Relaxed point defects in ZnMg2O3 (I4/mmm)

Each is one defect in a periodic cell, named by the atoms that it adds and removes. Nearby atoms may have rearranged, and its site needn't be the most stable one. Unless it was free, the lattice is the bulk crystal's, which may come from another functional.

One Mg vacancy (Mg59O90Zn30, charge -2), relaxed in r2SCAN:
179
Lattice="-8.9743 8.9743 0 -10.4701 -4.4872 -6.3338 -4.4872 -10.4701 6.3338" pbc="T T T"
Zn -13.456 -1.501 -6.324
Zn -16.457 1.5 -6.325
O -10.471 -4.486 -4.358
Mg -11.926 -5.942 -4.175
O -13.461 -4.487 -4.2
Mg -14.948 -2.994 -4.226
Mg -11.925 -3.032 -4.172
Mg -9.015 -3.031 -4.174
O -16.457 -1.5 -4.207
O -13.474 -1.483 -4.217
O -10.469 -1.497 -4.2
Mg -17.951 0.009 -4.229
Mg -14.956 -0.001 -4.245
Mg -11.963 -0.01 -4.226
O -19.446 1.496 -4.201
O -16.439 1.482 -4.22
O -13.457 1.499 -4.207
Mg -17.99 3.033 -4.175
Mg -14.966 2.994 -4.229
O -16.453 4.489 -4.201
Mg -13.461 -10.477 -2.104
O -14.965 -8.981 -2.142
O -11.972 -8.999 -2.139
Mg -16.46 -7.478 -2.109
Mg -13.481 -7.498 -2.106
Mg -10.47 -7.394 -2.109
O -12.073 -6.089 -2.136
O -8.866 -6.091 -2.137
O -17.952 -5.981 -2.136
O -14.982 -5.988 -2.138
Mg -19.447 -4.49 -2.106
Mg -16.444 -4.49 -2.106
Mg -13.377 -4.487 -2.108
Mg -7.563 -4.487 -2.109
O -20.938 -2.995 -2.143
O -17.956 -2.999 -2.14
O -14.983 -2.989 -2.139
O -5.958 -2.985 -2.139
O -12.074 -2.883 -2.134
O -8.868 -2.885 -2.136
Mg -10.47 -1.58 -2.108
Mg -19.448 -1.486 -2.105
Mg -16.461 -1.504 -2.105
Mg -13.48 -1.477 -2.104
Mg -7.459 -1.477 -2.106
Mg -4.48 -1.496 -2.104
O -17.946 -0.026 -2.143
O -14.957 0 -2.146
O -11.968 0.026 -2.139
O -8.969 0.025 -2.138
O -5.976 0.007 -2.142
Mg -16.434 1.477 -2.107
Mg -13.453 1.503 -2.105
Mg -10.467 1.486 -2.106
Mg -7.479 1.503 -2.109
O -14.931 2.989 -2.143
O -11.958 2.999 -2.14
O -8.976 2.995 -2.136
Mg -13.471 4.491 -2.105
Mg -10.467 4.49 -2.106
O -11.963 5.98 -2.143
Zn -11.906 -5.924 -0.109
Zn -9.036 -5.921 -0.113
Zn -11.906 -3.051 -0.108
Zn -9.033 -3.051 -0.109
Zn -14.958 -11.981 0.012
Zn -11.967 -11.965 0.008
O -16.447 -10.463 -0.003
O -13.466 -10.47 -0.002
Zn -17.948 -8.974 -0.001
Zn -14.953 -8.975 0.004
Zn -11.969 -8.956 -0.017
O -19.437 -7.473 -0.002
O -16.455 -7.477 -0.004
O -13.476 -7.492 0.007
O -10.469 -7.484 -0.007
Zn -20.955 -5.983 0.011
Zn -17.945 -5.978 -0.001
Zn -14.935 -5.982 -0.018
O -22.415 -4.466 -0.016
O -19.439 -4.49 -0.002
O -16.452 -4.486 -0.001
O -13.467 -4.485 -0.005
O -7.473 -4.488 -0.007
Zn -17.95 -2.99 -0.005
Zn -14.938 -2.989 -0.018
Zn -6.001 -2.988 -0.017
Zn -2.992 -2.99 0.008
O -19.442 -1.494 -0.007
O -16.458 -1.501 -0.002
O -13.479 -1.478 0.011
O -10.472 -1.49 -0.005
O -7.465 -1.481 0.007
O -4.487 -1.491 -0.002
Zn -17.946 0.02 -0.021
Zn -14.957 0 0.005
Zn -11.968 -0.019 -0.018
Zn -8.975 -0.022 -0.018
Zn -5.982 -0.004 0.004
Zn -2.976 0.001 0.012
O -16.435 1.477 0.006
O -13.456 1.501 -0.002
O -10.471 1.495 -0.001
O -7.481 1.498 -0.004
O -4.494 1.49 -0.003
Zn -14.977 2.989 -0.021
Zn -11.967 2.993 -0.005
Zn -8.979 2.988 -0.001
Zn -5.983 2.991 -0.001
O -13.463 4.485 -0.007
O -10.467 4.482 -0.002
O -7.484 4.48 -0.002
Zn -8.974 5.998 0.011
O -10.491 7.458 -0.016
O -10.471 -4.486 0.149
O -11.951 -11.951 2.118
Mg -13.458 -10.477 2.105
Mg -10.467 -10.46 2.088
O -14.957 -8.974 2.133
O -11.962 -8.97 2.127
O -8.975 -8.974 2.129
Mg -16.447 -7.475 2.096
Mg -13.449 -7.467 2.087
Mg -10.47 -7.456 2.082
Mg -7.491 -7.466 2.086
O -17.947 -5.98 2.128
O -14.957 -5.979 2.128
O -11.973 -5.989 2.146
O -8.967 -5.99 2.143
O -5.983 -5.982 2.129
Mg -19.454 -4.483 2.106
Mg -16.447 -4.486 2.094
Mg -13.44 -4.487 2.085
Mg -10.47 -4.487 2.13
Mg -7.501 -4.487 2.082
Mg -4.497 -4.49 2.088
O -17.944 -2.989 2.129
O -14.957 -2.992 2.132
O -11.974 -2.983 2.149
O -8.968 -2.984 2.146
O -5.987 -2.996 2.127
O -3.006 -3.006 2.118
Mg -16.45 -1.493 2.095
Mg -13.45 -1.507 2.091
Mg -10.47 -1.517 2.085
Mg -7.49 -1.508 2.087
Mg -4.48 -1.499 2.105
O -14.957 -0.001 2.142
O -11.965 0 2.132
O -8.977 0 2.128
O -5.983 -0.001 2.133
Mg -13.464 1.493 2.095
Mg -10.471 1.49 2.094
Mg -7.481 1.49 2.096
O -11.969 2.987 2.129
O -8.976 2.99 2.128
Mg -10.474 4.497 2.106
O -7.479 -10.47 4.195
Mg -8.974 -8.974 4.227
Mg -5.987 -8.97 4.228
O -10.471 -7.48 4.2
O -7.48 -7.478 4.196
O -4.487 -7.478 4.195
Mg -11.97 -5.983 4.231
Mg -8.972 -5.986 4.226
Mg -5.984 -5.983 4.227
O -13.463 -4.487 4.2
O -10.467 -4.49 4.207
O -7.478 -4.487 4.2
Mg -14.958 -2.996 4.228
Mg -11.965 -2.992 4.231
Mg -8.974 -2.987 4.231
O -13.464 -1.493 4.21
O -10.47 -1.494 4.2
Mg -11.961 0.001 4.228
O -6.003 -8.954 6.319
O -8.972 -5.985 6.322
O -11.947 -3.01 6.319
Zn -13.462 -1.495 6.32
